Relaxed structures from a DFT study of a free-standing (112) film of 8 cation layers cut from tetragonal (P42/nmc) ZrO2; indexed on a 3.6 × 3.6 × 5.2 Å cell, with 3 NH3 taken up on each face per 37 Å² cell

They can include metastable forms, forms that only their symmetry keeps from distorting, and reference structures, such as a clean host or a free molecule. Many lattices were held, and may come from another functional. Learned potentials proposed many of the starting structures, and made any amorphous part.

A film (18 H, 6 N, 32 O and 16 Zr atoms), relaxed in r2SCAN+rVV10:
72
Lattice="5.0837 0 0 0 7.2749 0 0 0 33.7" pbc="T T F"
H 0.166 2.218 7.016
H 2.021 0.674 7.731
N 4.729 2.577 7.812
H 3.948 1.927 7.946
H 1.336 4 7.95
H 3.003 3.957 7.914
H 3.376 7.044 7.926
H 2.205 5.374 8.307
N 2.62 0.231 8.419
N 2.184 4.349 8.39
H 0.213 2.412 8.653
H 4.723 5.354 9.547
O 4.044 5.424 10.222
O 1.237 2.166 10.323
Zr 2.425 0.521 10.538
O 3.705 2.309 10.631
Zr 2.446 3.953 10.691
O 1.49 5.911 10.779
O 3.788 0.159 12.045
Zr 4.996 2.187 12.172
O 1.143 3.846 12.273
Zr 0.038 5.842 12.272
O 1.228 0.602 12.45
O 3.694 4.235 12.435
O 3.883 2.037 13.913
O 1.332 5.754 13.928
Zr 2.541 0.426 14.126
Zr 2.528 4.074 14.172
O 3.87 6.082 14.279
O 1.39 2.377 14.393
O 1.278 0.264 15.768
O 3.848 3.923 15.751
Zr 0.012 2.271 15.909
Zr 0 5.925 15.942
O 3.806 0.652 16.112
O 1.297 4.307 16.106
O 1.237 2.124 17.592
O 3.809 5.781 17.585
Zr 2.534 0.506 17.756
Zr 2.521 4.161 17.789
O 3.769 2.509 17.948
O 1.254 6.168 17.93
O 1.142 4.055 19.305
O 3.748 0.35 19.419
Zr 0.006 2.357 19.526
Zr 5.076 6.006 19.572
O 1.203 0.679 19.771
O 3.733 4.398 19.786
O 1.304 5.831 21.249
O 3.923 2.199 21.263
Zr 2.495 0.592 21.428
O 1.389 2.589 21.426
Zr 2.621 4.247 21.527
O 3.827 6.277 21.657
O 1.041 0.524 22.919
Zr 0.086 2.483 23.007
O 3.912 4.127 23.068
Zr 0.108 5.913 23.162
O 1.296 4.27 23.376
O 3.57 1.017 23.478
H 2.891 1.089 24.153
H 2.321 4.035 25.047
N 0.348 2.096 25.31
N 4.997 6.212 25.28
H 0.328 1.072 25.397
H 1.197 2.449 25.748
H 4.614 2.491 25.784
H 3.668 4.525 25.756
H 4.242 6.68 25.769
N 2.888 3.874 25.89
H 0.511 5.774 25.971
H 2.365 4.235 26.684

A film (18 H, 6 N, 32 O and 16 Zr atoms), relaxed in r2SCAN+rVV10:
72
Lattice="5.0837 0 0 0 7.2749 0 0 0 33.7" pbc="T T F"
H 0.066 2.209 7.014
N 4.628 1.871 7.817
H 2.841 4.515 7.756
H 3.171 0.416 7.939
H 1.507 0.467 7.941
H 1.507 3.576 7.913
H 3.851 2.523 7.957
H 2.25 6.317 8.317
N 2.321 0.06 8.395
N 2.225 4.071 8.427
H 0.123 1.993 8.657
H 4.695 5.449 9.543
O 3.985 5.507 10.191
O 1.178 2.121 10.337
O 3.657 2.271 10.643
Zr 2.427 3.964 10.566
Zr 2.371 0.524 10.687
O 1.444 5.941 10.783
O 3.772 0.161 12.13
Zr 4.979 2.233 12.169
O 1.148 3.855 12.227
Zr 0.018 5.82 12.29
O 3.7 4.23 12.402
O 1.22 0.623 12.48
O 3.868 2.066 13.924
O 1.315 5.747 13.929
Zr 2.533 4.071 14.149
Zr 2.558 0.436 14.156
O 3.849 6.055 14.299
O 1.375 2.394 14.389
O 1.264 0.269 15.772
O 3.829 3.922 15.76
Zr 0.008 2.283 15.916
Zr 0.004 5.917 15.945
O 3.793 0.654 16.102
O 1.285 4.302 16.111
O 1.253 2.131 17.59
O 3.826 5.777 17.601
Zr 2.531 0.514 17.757
Zr 2.527 4.147 17.785
O 3.793 2.511 17.941
O 1.271 6.163 17.93
O 1.162 4.039 19.313
O 3.772 0.379 19.402
Zr 5.06 5.996 19.545
Zr 0.003 2.361 19.552
O 1.223 0.687 19.772
O 3.752 4.367 19.779
O 1.314 5.811 21.222
O 3.92 2.203 21.299
Zr 2.518 0.616 21.412
O 1.388 2.58 21.475
Zr 2.641 4.203 21.532
O 3.846 6.274 21.573
O 1.09 0.494 22.917
Zr 0.165 5.91 23.016
Zr 0.109 2.471 23.136
O 3.962 4.164 23.059
O 1.358 4.314 23.365
O 3.632 0.93 23.511
H 2.923 0.991 24.16
H 2.413 4.445 25.042
N 0.313 2.362 25.274
N 0.217 6.38 25.306
H 0.288 0.124 25.381
H 3.769 3.916 25.743
H 1.029 2.861 25.787
H 1.031 5.975 25.76
H 4.451 6.026 25.764
H 4.777 1.924 25.947
N 2.991 4.568 25.883
H 2.471 4.229 26.686

A film (18 H, 6 N, 32 O and 16 Zr atoms), relaxed in r2SCAN+rVV10:
72
Lattice="5.0837 0 0 0 7.2749 0 0 0 33.6" pbc="T T F"
H 4.259 2.241 7.007
H 0.538 1.645 7.627
H 2.479 0.934 7.727
N 5.002 2.451 7.666
H 2.956 4.053 7.8
H 1.322 3.821 7.945
H 3.458 6.958 8.046
H 2.029 5.337 8.222
N 2.136 4.32 8.338
N 2.636 0.176 8.383
H 4.601 2.382 8.606
H 4.746 5.391 9.524
O 4.048 5.416 10.183
O 1.255 2.16 10.308
Zr 2.42 0.516 10.492
O 3.727 2.317 10.534
Zr 2.441 3.953 10.645
O 1.488 5.91 10.727
O 3.778 0.168 11.996
Zr 4.992 2.186 12.11
O 1.13 3.853 12.228
Zr 0.034 5.843 12.235
O 1.205 0.587 12.419
O 3.683 4.222 12.383
O 3.89 2.034 13.865
O 1.341 5.749 13.885
Zr 2.541 0.424 14.078
Zr 2.528 4.066 14.127
O 3.882 6.081 14.22
O 1.398 2.372 14.347
O 1.277 0.261 15.721
O 3.849 3.923 15.703
Zr 0.01 2.265 15.857
Zr 0.001 5.92 15.894
O 3.805 0.646 16.062
O 1.296 4.302 16.058
O 1.237 2.122 17.541
O 3.811 5.777 17.538
Zr 2.53 0.502 17.705
Zr 2.521 4.157 17.743
O 3.768 2.502 17.895
O 1.255 6.162 17.879
O 1.133 4.052 19.252
O 3.735 0.344 19.379
Zr 0.004 2.356 19.473
Zr 5.074 5.999 19.522
O 1.193 0.675 19.714
O 3.725 4.391 19.736
O 3.932 2.203 21.217
O 1.326 5.837 21.181
Zr 2.497 0.582 21.365
O 1.402 2.573 21.372
Zr 2.623 4.239 21.491
O 3.837 6.259 21.605
O 1.043 0.516 22.872
Zr 0.091 2.473 22.954
O 3.889 4.11 23.066
Zr 0.112 5.909 23.108
O 1.277 4.266 23.292
O 3.565 1.014 23.418
H 2.866 1.043 24.076
H 3.016 4.056 24.994
N 4.981 6.257 25.216
N 0.398 2.116 25.263
H 0.505 1.1 25.384
H 4.162 6.757 25.548
H 1.211 2.619 25.654
H 4.661 2.386 25.799
N 2.613 3.991 25.934
H 0.051 5.506 25.88
H 1.994 4.798 25.967
H 3.354 4.204 26.593

A film (18 H, 6 N, 32 O and 16 Zr atoms), relaxed in r2SCAN+rVV10:
72
Lattice="5.0837 0 0 0 7.2749 0 0 0 35.4" pbc="T T F"
H 4.975 5.739 6.991
H 0.934 6.911 7.401
N 0.466 6.083 7.754
H 4.897 6.423 8.47
H 3.097 3.93 8.737
H 1.605 4.66 8.738
H 2.598 6.761 8.818
H 3.541 0.828 8.898
H 1.746 3.032 9.057
N 2.187 3.94 9.186
N 3.134 0.076 9.447
H 4.15 5.838 10.408
O 4.207 5.127 11.07
O 1.2 2.186 11.183
Zr 2.413 0.587 11.443
O 3.676 2.302 11.466
Zr 2.451 3.98 11.545
O 1.571 5.941 11.596
O 3.871 0.139 12.816
Zr 4.996 2.195 12.987
O 1.174 3.846 13.147
Zr 0.068 5.815 13.096
O 1.272 0.626 13.321
O 3.73 4.195 13.298
O 3.94 1.987 14.762
O 1.354 5.76 14.769
Zr 2.551 0.423 15.008
Zr 2.543 4.084 15.024
O 3.894 6.082 15.108
O 1.45 2.374 15.286
O 1.285 0.252 16.626
O 3.872 3.92 16.595
Zr 0.025 2.263 16.748
Zr 5.083 5.916 16.793
O 3.813 0.644 16.976
O 1.313 4.316 16.959
O 1.223 2.106 18.449
O 3.805 5.78 18.433
Zr 2.537 0.506 18.619
Zr 2.513 4.159 18.657
O 3.748 2.503 18.814
O 1.249 6.171 18.783
O 1.093 4.049 20.125
O 3.731 0.342 20.3
Zr 5.081 2.341 20.382
Zr 5.072 6 20.405
O 1.188 0.665 20.64
O 3.687 4.435 20.647
O 3.894 2.228 22.11
O 1.27 5.799 22.089
Zr 2.474 0.61 22.314
O 1.366 2.577 22.262
Zr 2.628 4.226 22.419
O 3.756 6.286 22.59
O 0.969 0.483 23.815
Zr 0.089 2.442 23.865
O 3.948 4.122 23.941
Zr 0.128 5.835 23.967
O 1.34 4.237 24.226
O 3.417 1.297 24.339
H 3.478 0.583 24.998
N 4.488 6.354 25.96
N 0.33 2.502 26.225
H 0.759 3.416 26.351
H 4.067 5.612 26.513
H 5.02 6.948 26.588
H 0.914 1.792 26.685
H 4.496 2.506 26.659
H 2.716 0.042 26.935
N 2.075 0.387 27.657
H 1.613 6.835 28.025
H 2.661 0.738 28.409

A film (18 H, 6 N, 32 O and 16 Zr atoms), relaxed in r2SCAN+rVV10:
72
Lattice="5.0837 0 0 0 7.2749 0 0 0 35.9" pbc="T T F"
H 4.972 2.579 7.003
H 4.074 3.829 7.53
N 4.416 2.909 7.786
H 5.077 3.061 8.553
H 3.501 1.24 8.937
H 2.406 3.233 8.98
H 3.706 6.875 9.162
H 1.426 4.519 9.264
N 3.665 0.503 9.623
N 1.9 3.734 9.704
H 4.606 0.686 10.013
H 1.062 2.215 10.566
O 0.919 1.432 11.143
O 3.883 5.787 11.429
Zr 2.643 0.309 11.731
Zr 2.66 4.206 11.676
O 1.402 5.939 11.71
O 3.519 2.3 11.852
O 1.186 3.756 13.033
Zr 0.074 5.824 13.231
Zr 4.996 2.167 13.335
O 3.885 0.197 13.36
O 1.333 0.578 13.516
O 3.797 4.261 13.575
O 3.749 2.108 15.009
O 1.164 5.629 14.986
Zr 2.525 0.444 15.24
Zr 2.538 4.062 15.253
O 1.211 2.445 15.358
O 3.651 6.026 15.516
O 1.21 0.28 16.824
O 3.803 3.893 16.864
Zr 0.005 2.276 17.03
Zr 5.055 5.907 16.992
O 3.769 0.684 17.201
O 1.272 4.293 17.218
O 1.275 2.139 18.672
O 3.86 5.751 18.686
Zr 2.576 0.524 18.892
Zr 2.543 4.157 18.863
O 3.828 2.539 19.028
O 1.334 6.154 19.062
O 3.969 0.407 20.379
O 1.328 3.991 20.528
Zr 0.007 2.371 20.638
Zr 0.019 5.991 20.646
O 1.373 0.801 20.904
O 3.873 4.329 20.877
O 3.83 2.177 22.314
O 1.21 5.855 22.373
O 3.742 6.237 22.531
Zr 2.633 4.271 22.555
Zr 2.472 0.612 22.653
O 1.355 2.682 22.852
O 4.108 4.137 24.039
O 1.144 0.498 24.174
Zr 4.969 2.232 24.214
Zr 4.987 6.13 24.157
O 3.747 0.651 24.458
O 1.624 5.006 24.75
H 1.479 4.225 25.329
H 3.023 5.753 25.879
N 0.637 2.703 26.19
N 3.965 5.937 26.268
H 1.111 1.919 26.632
H 3.924 6.841 26.727
H 0.124 3.2 26.911
H 4.129 5.202 26.955
H 2.538 3.391 27.355
N 3.199 3.548 28.12
H 3.531 2.629 28.394
H 2.647 3.898 28.897

A film (18 H, 6 N, 32 O and 16 Zr atoms), relaxed in r2SCAN+rVV10:
72
Lattice="5.0837 0 0 0 7.2749 0 0 0 36.5" pbc="T T F"
H 3.914 5.476 7.001
N 3.777 5.056 7.913
H 4.512 4.367 8.03
H 3.941 5.787 8.608
H 2.113 4.509 9.085
H 2.374 6.942 9.323
H 3.531 0.814 9.467
H 1.332 3.136 9.635
N 1.593 4.091 9.861
N 3.044 0.076 9.968
H 0.731 4.6 10.075
H 3.987 5.853 10.862
O 4.173 5.093 11.454
O 1.201 2.16 11.742
Zr 2.421 0.575 11.986
O 3.686 2.295 12.016
Zr 2.46 3.949 12.047
O 1.57 5.933 12.155
O 3.903 0.119 13.331
Zr 5.015 2.191 13.539
Zr 0.091 5.806 13.629
O 1.209 3.836 13.673
O 3.761 4.212 13.82
O 1.29 0.621 13.877
O 3.918 1.989 15.29
O 1.328 5.748 15.316
Zr 2.554 4.085 15.547
Zr 2.545 0.425 15.561
O 3.866 6.08 15.663
O 1.431 2.387 15.82
O 3.877 3.918 17.125
O 1.281 0.256 17.172
Zr 0.028 2.268 17.298
Zr 5.079 5.912 17.329
O 3.813 0.653 17.522
O 1.32 4.321 17.502
O 1.226 2.116 18.991
O 3.812 5.773 18.976
Zr 2.541 0.518 19.166
Zr 2.51 4.16 19.196
O 1.26 6.172 19.329
O 3.755 2.517 19.362
O 1.125 4.042 20.688
O 3.764 0.355 20.825
Zr 5.068 2.35 20.949
Zr 5.077 6.008 20.937
O 1.217 0.688 21.177
O 3.72 4.433 21.208
O 1.253 5.816 22.617
O 3.861 2.215 22.676
O 1.329 2.594 22.827
Zr 2.444 0.628 22.867
Zr 2.604 4.239 22.947
O 3.724 6.316 23.153
O 0.969 0.499 24.341
Zr 0.077 2.487 24.453
O 3.933 4.138 24.473
Zr 0.115 5.859 24.504
O 1.335 4.276 24.749
O 3.453 1.342 25.052
H 3.642 0.58 25.641
H 1.825 1.839 26.408
N 4.578 6.359 26.524
N 0.961 2.343 26.631
H 1.22 3.299 26.859
H 4.092 5.621 27.027
H 0.17 6.763 27.166
H 0.447 1.921 27.408
H 3.697 0.653 27.893
H 3.127 2.073 28.47
N 3.864 1.385 28.586
H 3.73 0.966 29.499

A film (18 H, 6 N, 32 O and 16 Zr atoms), relaxed in r2SCAN+rVV10:
72
Lattice="5.0837 0 0 0 7.2749 0 0 0 33.9" pbc="T T F"
H 4.955 5.626 6.999
N 0.429 5.886 7.806
H 1.148 5.169 7.91
H 2.143 0.194 8.017
H 3.791 0.385 8.034
H 3.323 4.039 8.062
H 2.808 1.688 8.36
N 2.923 0.674 8.479
O 2.649 3.683 8.647
H 4.932 5.791 8.647
H 0.579 1.983 9.548
H 0.247 0.405 9.727
N 0.671 1.204 10.196
O 3.902 5.817 10.367
O 1.426 5.883 10.637
Zr 2.633 4.156 10.662
Zr 2.676 0.233 10.785
O 3.29 2.224 11.142
O 0.788 3.676 11.557
Zr 0.085 5.712 12.162
Zr 0.03 1.963 12.31
O 3.901 0.093 12.522
O 1.355 0.314 12.553
O 3.421 4.542 12.578
O 3.87 2.247 14.002
O 0.825 5.152 14.003
O 1.324 2.414 14.133
Zr 2.605 0.552 14.263
Zr 2.625 4.063 14.399
O 3.329 6.026 14.901
O 0.774 0.248 15.342
Zr 0.078 2.206 15.86
Zr 0.082 5.721 15.971
O 3.891 3.881 16.116
O 3.308 1.146 16.209
O 1.351 4.021 16.245
O 0.766 1.646 17.689
O 3.893 6.047 17.653
O 1.35 6.187 17.783
Zr 2.624 4.348 17.927
Zr 2.622 0.586 18.041
O 3.315 2.545 18.558
O 0.789 4.042 18.999
Zr 0.084 6.004 19.501
Zr 0.064 2.242 19.635
O 3.868 0.379 19.767
O 1.33 0.546 19.896
O 3.368 4.917 19.895
O 3.898 2.479 21.345
O 0.882 5.526 21.321
O 1.362 2.701 21.377
Zr 2.574 0.83 21.589
Zr 2.63 4.356 21.738
O 3.331 6.392 22.345
O 0.751 0.57 22.759
Zr 0.137 2.56 23.114
Zr 0.095 5.912 23.237
O 3.971 4.186 23.263
O 1.363 4.25 23.53
N 3.215 1.589 23.701
H 2.79 2.388 24.169
H 3.124 0.81 24.349
H 2.396 4.283 25.253
O 0.111 6.385 25.252
N 0.383 2.12 25.42
H 0.269 1.105 25.538
H 0.785 6.03 25.837
H 1.252 2.408 25.864
H 4.689 2.599 25.882
H 3.693 4.911 25.991
N 2.976 4.191 26.095
H 2.416 4.451 26.901
